Relaxed crystal structures

YReNSeF2 (Immm), relaxed in r2SCAN+rVV10:
{"group": "Immm", "cell": {"a": 3.338, "b": 5.565, "c": 18.147}, "sites": [["Y", "4i", 0, 0, 0.3266], ["Re", "4g", 0, 0.2411, 0], ["N", "4j", 0.5, 0, 0.4268], ["Se", "4j", 0.5, 0, 0.084], ["F", "8l", 0, 0.2527, 0.202]]}

YReNSeF2 (R-3m), relaxed in r2SCAN+rVV10:
{"group": "R-3m", "cell": {"a": 8.346, "c": 41.228}, "sites": [["Y", "6c", 0, 0, 0.0515], ["Y", "18h", 0.1639, 0.8361, 0.2808], ["Re", "6c", 0, 0, 0.2337], ["Re", "18h", 0.1051, 0.8949, 0.4743], ["N", "6c", 0, 0, 0.2783], ["N", "18h", 0.1205, 0.8795, 0.224], ["Se", "6c", 0, 0, 0.4251], ["Se", "18h", 0.1313, 0.8687, 0.1414], ["F", "3a", 0, 0, 0], ["F", "9e", 0.5, 0, 0], ["F", "18h", 0.1441, 0.8559, 0.6232], ["F", "18h", 0.1482, 0.8518, 0.9446]]}

YReNSeF2 (P1), relaxed in r2SCAN+rVV10:
{"group": "P1", "cell": {"a": 5.857, "b": 6.813, "c": 10.373, "alpha": 80.04, "beta": 73.78, "gamma": 89.07}, "sites": [["Re", "1a", 0.126, 0.111, 0.094], ["Re", "1a", 0.6684, 0.8448, 0.1507], ["Re", "1a", 0.0697, 0.9147, 0.8674], ["Re", "1a", 0.6138, 0.1567, 0.9239], ["Se", "1a", 0.086, 0.7539, 0.092], ["Se", "1a", 0.6945, 0.1979, 0.1505], ["Se", "1a", 0.0436, 0.2682, 0.867], ["Se", "1a", 0.6545, 0.797, 0.9271], ["N", "1a", 0.2088, 0.1835, 0.2291], ["N", "1a", 0.4342, 0.6998, 0.2734], ["N", "1a", 0.3058, 0.8304, 0.745], ["N", "1a", 0.5299, 0.2982, 0.7872], ["Y", "1a", 0.1669, 0.9008, 0.4189], ["Y", "1a", 0.1766, 0.4112, 0.399], ["Y", "1a", 0.576, 0.1037, 0.6103], ["Y", "1a", 0.5661, 0.6037, 0.6082], ["F", "1a", 0.8218, 0.8372, 0.6173], ["F", "1a", 0.8612, 0.3764, 0.5841], ["F", "1a", -0.1145, 0.1389, 0.4309], ["F", "1a", -0.077, 0.6666, 0.3995], ["F", "1a", 0.5284, 0.8915, 0.4692], ["F", "1a", 0.5279, 0.3886, 0.4718], ["F", "1a", 0.2242, 0.133, 0.537], ["F", "1a", 0.2135, 0.6111, 0.5553]]}

YReNSeF2 (P-1), relaxed in r2SCAN+rVV10:
{"group": "P-1", "cell": {"a": 8.229, "b": 8.482, "c": 13.596, "alpha": 83.61, "beta": 87.59, "gamma": 118.5}, "sites": [["Re", "2i", 0.1937, 0.0722, 0.0795], ["Re", "2i", 0.8878, 0.0973, 0.0764], ["Re", "2i", 0.8705, 0.7768, 0.0806], ["Re", "2i", 0.6276, 0.2903, 0.2002], ["Se", "2i", 0.9458, 0.9406, 0.2337], ["Se", "2i", 0.205, 0.3763, 0.0706], ["Se", "2i", 0.5814, 0.8113, 0.0762], ["Se", "2i", 0.1684, 0.761, 0.0823], ["N", "2i", 0.6075, 0.2617, 0.3364], ["N", "2i", 0.393, 0.1533, 0.1738], ["N", "2i", 0.7755, 0.1993, 0.1696], ["N", "2i", 0.7382, 0.5346, 0.1724], ["Y", "2i", 0.273, 0.0877, 0.348], ["Y", "2i", 0.7903, 0.1167, 0.3486], ["Y", "2i", 0.8098, 0.5712, 0.3386], ["Y", "2i", 0.3102, 0.6059, 0.3474], ["F", "2i", 0.0315, 0.107, 0.4132], ["F", "2i", 0.5869, 0.6294, 0.3815], ["F", "2i", 0.1319, 0.7631, 0.3522], ["F", "2i", 0.5061, 0.8916, 0.33], ["F", "2i", 0.9965, 0.4245, 0.3361], ["F", "2i", 0.3095, 0.3694, 0.3061], ["F", "2i", 0.3118, -0.0062, 0.4957], ["F", "2i", 0.217, 0.5178, 0.4999]]}

YReNSeF2 (P-1), relaxed in r2SCAN+rVV10:
{"group": "P-1", "cell": {"a": 8.471, "b": 8.458, "c": 14.49, "alpha": 113.2, "beta": 67.93, "gamma": 121.47}, "sites": [["Re", "2i", 0.1739, 0.1481, 0.083], ["Re", "2i", 0.8624, 0.142, 0.0789], ["Re", "2i", 0.8594, 0.8308, 0.0835], ["Re", "2i", 0.5816, 0.4306, 0.209], ["Se", "2i", 0.8932, 0.1173, 0.2453], ["Se", "2i", 0.1726, 0.4405, 0.0747], ["Se", "2i", 0.567, 0.8291, 0.0732], ["Se", "2i", 0.1663, 0.845, 0.0828], ["N", "2i", 0.5197, 0.4816, 0.3504], ["N", "2i", 0.3513, 0.3008, 0.1806], ["N", "2i", 0.7191, 0.303, 0.1716], ["N", "2i", 0.7188, 0.6662, 0.1867], ["Y", "2i", 0.1913, 0.3277, 0.3608], ["Y", "2i", 0.6618, 0.3225, 0.357], ["Y", "2i", 0.7417, 0.8235, 0.3604], ["Y", "2i", 0.2255, 0.844, 0.3696], ["F", "2i", 0.1591, 0.546, 0.3343], ["F", "2i", 0.4874, 0.8644, 0.3927], ["F", "2i", 0.1052, 1.0132, 0.3461], ["F", "2i", 0.3692, 0.1786, 0.4714], ["F", "2i", 0.9022, 0.6711, 0.362], ["F", "2i", 0.209, 0.5407, 0.5104], ["F", "2i", 0.882, 0.1461, 0.4663], ["F", "2i", 0.4609, 0.0383, 0.2851]]}

YReNSeF2 (P-1), relaxed in r2SCAN+rVV10:
{"group": "P-1", "cell": {"a": 8.667, "b": 8.378, "c": 12.693, "alpha": 82.23, "beta": 99.66, "gamma": 119.69}, "sites": [["Re", "2i", 0.2241, 0.1176, 0.0818], ["Re", "2i", 0.9096, 0.1043, 0.0767], ["Re", "2i", 0.9273, 0.796, 0.0953], ["Re", "2i", 0.7103, 0.3309, 0.2087], ["Se", "2i", 0.0517, 1.0057, 0.2508], ["Se", "2i", 0.1954, 0.4071, 0.0595], ["Se", "2i", 0.6306, 0.7914, 0.0845], ["Se", "2i", 0.2297, 0.8164, 0.0968], ["N", "2i", 0.7136, 0.2758, 0.3529], ["N", "2i", 0.4726, 0.2468, 0.1706], ["N", "2i", 0.813, 0.2134, 0.1671], ["N", "2i", 0.847, 0.5792, 0.2083], ["Y", "2i", 0.4118, 0.1854, 0.3514], ["Y", "2i", 0.8052, 0.0574, 0.3472], ["Y", "2i", 0.8766, 0.6032, 0.3937], ["Y", "2i", 0.3839, 0.6723, 0.3684], ["F", "2i", 0.3214, 0.3994, 0.3313], ["F", "2i", 0.7046, 0.7422, 0.3582], ["F", "2i", 0.2945, 0.8791, 0.3723], ["F", "2i", 0.61, 0.8957, 0.473], ["F", "2i", 0.1056, 0.5338, 0.4251], ["F", "2i", 0.6023, 0.4343, 0.4637], ["F", "2i", 0.0072, 0.8269, 0.5086], ["F", "2i", 0.5342, 0.9047, 0.267]]}

YReNSeF2 (P-1), relaxed in r2SCAN+rVV10:
{"group": "P-1", "cell": {"a": 7.995, "b": 8.774, "c": 13.53, "alpha": 86.05, "beta": 87.75, "gamma": 120.1}, "sites": [["Re", "2i", 0.1722, 0.0702, 0.0957], ["Re", "2i", 0.8624, 0.0887, 0.0657], ["Re", "2i", 0.848, 0.7761, 0.0717], ["Re", "2i", 0.6098, 0.2996, 0.1941], ["Se", "2i", -0.1125, -0.064, 0.2291], ["Se", "2i", 0.1836, 0.3656, 0.0858], ["Se", "2i", 0.5548, 0.8023, 0.0396], ["Se", "2i", 0.1567, 0.7735, 0.0993], ["N", "2i", 0.6456, 0.3072, 0.3268], ["N", "2i", 0.3489, 0.151, 0.2072], ["N", "2i", 0.7397, 0.1974, 0.1511], ["N", "2i", 0.7016, 0.5312, 0.1549], ["Y", "2i", 0.308, 0.08, 0.376], ["Y", "2i", 0.838, 0.1832, 0.3308], ["Y", "2i", 0.7928, 0.6036, 0.3218], ["Y", "2i", 0.3172, 0.6726, 0.4042], ["F", "2i", 0.5099, 0.9531, 0.3439], ["F", "2i", 0.5059, 0.5814, 0.3452], ["F", "2i", 0.1192, 0.7865, 0.3427], ["F", "2i", 0.0618, 0.4656, 0.331], ["F", "2i", 0.0745, 0.1438, 0.3978], ["F", "2i", 0.1826, 0.4615, 0.5222], ["F", "2i", 0.5799, 0.7825, 0.4917], ["F", "2i", 0.2577, 0.8502, 0.5066]]}

YReNSeF2 (P-1), relaxed in r2SCAN+rVV10:
{"group": "P-1", "cell": {"a": 8.371, "b": 8.596, "c": 12.991, "alpha": 83.08, "beta": 96.62, "gamma": 121.57}, "sites": [["Re", "2i", 0.2142, 0.0906, 0.0869], ["Re", "2i", 0.8996, 0.0908, 0.0797], ["Re", "2i", 0.8937, 0.778, 0.0803], ["Re", "2i", 0.6869, 0.3025, 0.2074], ["Se", "2i", 0.0084, 0.9627, 0.2457], ["Se", "2i", 0.2144, 0.3858, 0.0832], ["Se", "2i", 0.5946, 0.7871, 0.0717], ["Se", "2i", 0.2033, 0.791, 0.0838], ["N", "2i", 0.7221, 0.2959, 0.3496], ["N", "2i", 0.4344, 0.1796, 0.1923], ["N", "2i", 0.8026, 0.1957, 0.1696], ["N", "2i", 0.7933, 0.5422, 0.1713], ["Y", "2i", 0.382, 0.1353, 0.3689], ["Y", "2i", 0.9188, 0.1807, 0.3603], ["Y", "2i", 0.923, 0.6141, 0.3486], ["Y", "2i", 0.4103, 0.6451, 0.3427], ["F", "2i", 0.2617, 0.3213, 0.3537], ["F", "2i", 0.6489, 0.6066, 0.3487], ["F", "2i", 0.2718, 0.8255, 0.3663], ["F", "2i", 0.1011, 0.5061, 0.2976], ["F", "2i", 0.0682, 0.3845, 0.4842], ["F", "2i", 0.5259, 0.3133, 0.4992], ["F", "2i", 0.1601, 0.9825, 0.4864], ["F", "2i", 0.6361, 0.9241, 0.3321]]}

YReNSeF2 (P-1), relaxed in r2SCAN+rVV10:
{"group": "P-1", "cell": {"a": 6.709, "b": 7.998, "c": 14.367, "alpha": 92.62, "beta": 91.1, "gamma": 91.82}, "sites": [["Re", "2i", 0.7421, 0.0226, 0.0405], ["Re", "2i", 0.0779, 0.202, 0.0625], ["Re", "2i", 0.0603, 0.8816, 0.1063], ["Re", "2i", 0.189, 0.5306, 0.2429], ["Se", "2i", 0.8803, 0.1083, 0.1965], ["Se", "2i", 0.3865, 0.0643, 0.1269], ["Se", "2i", 0.763, 0.3222, -0.001], ["Se", "2i", 0.7354, 0.7186, 0.0797], ["N", "2i", 0.1657, 0.4076, 0.1396], ["N", "2i", 0.1132, 0.7507, 0.2307], ["N", "2i", 0.0219, 0.4451, 0.3294], ["N", "2i", 0.4337, 0.5351, 0.3016], ["Y", "2i", 0.8676, 0.1989, 0.3982], ["Y", "2i", 0.3459, 0.8945, 0.332], ["Y", "2i", 0.3456, 0.3652, 0.4193], ["Y", "2i", 0.7941, 0.6693, 0.3414], ["F", "2i", 0.1839, 0.1369, 0.3579], ["F", "2i", 0.5451, 0.1494, 0.3648], ["F", "2i", 0.235, 0.8774, 0.4691], ["F", "2i", 0.6146, 0.8407, 0.2639], ["F", "2i", 0.5732, 0.7657, 0.4438], ["F", "2i", 0.6735, 0.4392, 0.4535], ["F", "2i", 0.8972, 0.9279, 0.3816], ["F", "2i", 0.0737, 0.3234, 0.5074]]}

YReNSeF2 (P-1), relaxed in r2SCAN+rVV10:
{"group": "P-1", "cell": {"a": 6.642, "b": 6.531, "c": 19.051, "alpha": 85.2, "beta": 73, "gamma": 93.65}, "sites": [["Re", "2i", 0.2327, 0.933, 0.0292], ["Re", "2i", 0.1003, 0.2722, 0.9842], ["Re", "2i", 0.856, 0.0388, 0.0993], ["Re", "2i", 0.6269, 0.2369, 0.2772], ["Se", "2i", 0.1871, 0.2351, 0.1046], ["Se", "2i", 0.9879, 0.7048, 0.1358], ["Se", "2i", 0.716, 0.3556, 0.0508], ["Se", "2i", 0.5336, 0.8162, 0.086], ["N", "2i", 0.6997, 0.0832, 0.1998], ["N", "2i", 0.829, 0.3365, 0.313], ["N", "2i", 0.4319, 0.0627, 0.3472], ["N", "2i", 0.4687, 0.4298, 0.2553], ["Y", "2i", 0.1423, 0.2292, 0.3253], ["Y", "2i", 0.4455, 0.7795, 0.2716], ["Y", "2i", 0.7897, 0.6384, 0.3843], ["Y", "2i", 0.2702, 0.9031, 0.4643], ["F", "2i", 0.2074, 0.9814, 0.2492], ["F", "2i", 0.7681, 0.776, 0.284], ["F", "2i", 0.1287, 0.5735, 0.3395], ["F", "2i", 0.0218, 0.8913, 0.3953], ["F", "2i", 0.4382, 0.659, 0.3907], ["F", "2i", 0.3761, 0.1221, 0.5345], ["F", "2i", 0.7342, 0.3902, 0.4699], ["F", "2i", 0.0741, 0.1926, 0.4561]]}

YReNSeF2 (C2/m), relaxed in r2SCAN+rVV10:
{"group": "C2/m", "cell": {"a": 14.23, "b": 8.637, "c": 13.697, "beta": 108.13}, "sites": [["Y", "4i", 0.2013, 0, 0.1381], ["Y", "4i", 0.2906, 0, 0.8754], ["Y", "8j", 0.0491, 0.2838, 0.8432], ["Re", "4i", 0.1292, 0, 0.5846], ["Re", "4i", 0.3946, 0, 0.7056], ["Re", "8j", 0.0312, 0.154, 0.4202], ["N", "4i", 0.2653, 0, 0.6895], ["N", "4i", 0.4486, 0, 0.845], ["N", "8j", 0.0569, 0.3237, 0.3294], ["Se", "4i", 0.0679, 0, 0.7418], ["Se", "4i", 0.1836, 0, 0.4248], ["Se", "8j", 0.1257, 0.2931, 0.5808], ["F", "4i", 0.1822, 0, 0.9778], ["F", "4i", 0.3677, 0, 0.1864], ["F", "8j", 0.0766, 0.1515, 0.1334], ["F", "8j", 0.1288, 0.3428, 0.9987], ["F", "8j", 0.2234, 0.2516, 0.8469]]}

YReNSeF2 (P-1), relaxed in r2SCAN+rVV10:
{"group": "P-1", "cell": {"a": 8.344, "b": 8.642, "c": 13.426, "alpha": 97.95, "beta": 74.46, "gamma": 121.99}, "sites": [["Re", "2i", 0.1861, 0.113, 0.0782], ["Re", "2i", 0.8634, 0.1029, 0.0832], ["Re", "2i", 0.864, 0.7953, 0.0847], ["Re", "2i", 0.5918, 0.3398, 0.2101], ["Se", "2i", 0.9135, 0.0094, 0.2411], ["Se", "2i", 0.182, 0.4021, 0.0722], ["Se", "2i", 0.5555, 0.7934, 0.0936], ["Se", "2i", 0.1842, 0.8189, 0.0745], ["N", "2i", 0.5457, 0.3406, 0.3516], ["N", "2i", 0.36, 0.2212, 0.1806], ["N", "2i", 0.728, 0.226, 0.1753], ["N", "2i", 0.7333, 0.5793, 0.1796], ["Y", "2i", 0.1989, 0.1742, 0.3775], ["Y", "2i", 0.7648, 0.2402, 0.3456], ["Y", "2i", 0.7652, 0.6759, 0.3522], ["Y", "2i", 0.2678, 0.6991, 0.3358], ["F", "2i", 0.1187, 0.3775, 0.3342], ["F", "2i", 0.4959, 0.6675, 0.3597], ["F", "2i", 0.1362, 0.8837, 0.341], ["F", "2i", 0.1831, 0.7007, 0.4982], ["F", "2i", 0.9575, 0.5462, 0.3173], ["F", "2i", 0.2326, 0.3804, 0.4971], ["F", "2i", 0.8501, 0.9388, 0.4606], ["F", "2i", 0.4967, 0.9756, 0.3673]]}

YReNSeF2 (P-1), relaxed in r2SCAN+rVV10:
{"group": "P-1", "cell": {"a": 6.186, "b": 11.538, "c": 11.661, "alpha": 118.21, "beta": 91.91, "gamma": 103.55}, "sites": [["Y", "2i", 0.1535, 0.0301, 0.2477], ["Y", "2i", 0.2127, 0.646, 0.1427], ["Y", "2i", 0.246, 0.2916, 0.0465], ["Y", "2i", 0.3145, 0.8718, 0.8229], ["Re", "2i", 0.0763, 0.8674, 0.4953], ["Re", "2i", 0.1764, 0.6645, 0.5037], ["Re", "2i", 0.2663, 0.3363, 0.4995], ["Re", "2i", 0.4851, 0.1622, 0.5167], ["N", "2i", 0.0306, 0.8088, 0.6371], ["N", "2i", 0.1516, 0.019, 0.4351], ["N", "2i", 0.2124, 0.7184, 0.36], ["N", "2i", 0.4838, 0.2182, 0.3771], ["Se", "2i", 0.1377, 0.5384, 0.6424], ["Se", "2i", 0.2567, 0.2905, 0.684], ["Se", "2i", 0.3577, 0.4734, 0.369], ["Se", "2i", 0.4311, 0.0423, 0.6624], ["F", "2i", -0.0027, 0.7996, 0.872], ["F", "2i", 0.0168, 0.5675, 0.9362], ["F", "2i", 0.0311, 0.7941, 0.1362], ["F", "2i", 0.1684, 0.0526, 0.9024], ["F", "2i", 0.3525, 0.973, 0.0753], ["F", "2i", 0.4046, 0.5, 0.1005], ["F", "2i", 0.4895, 0.2364, 0.1316], ["F", "2i", 0.4951, 0.7272, 0.0765]]}
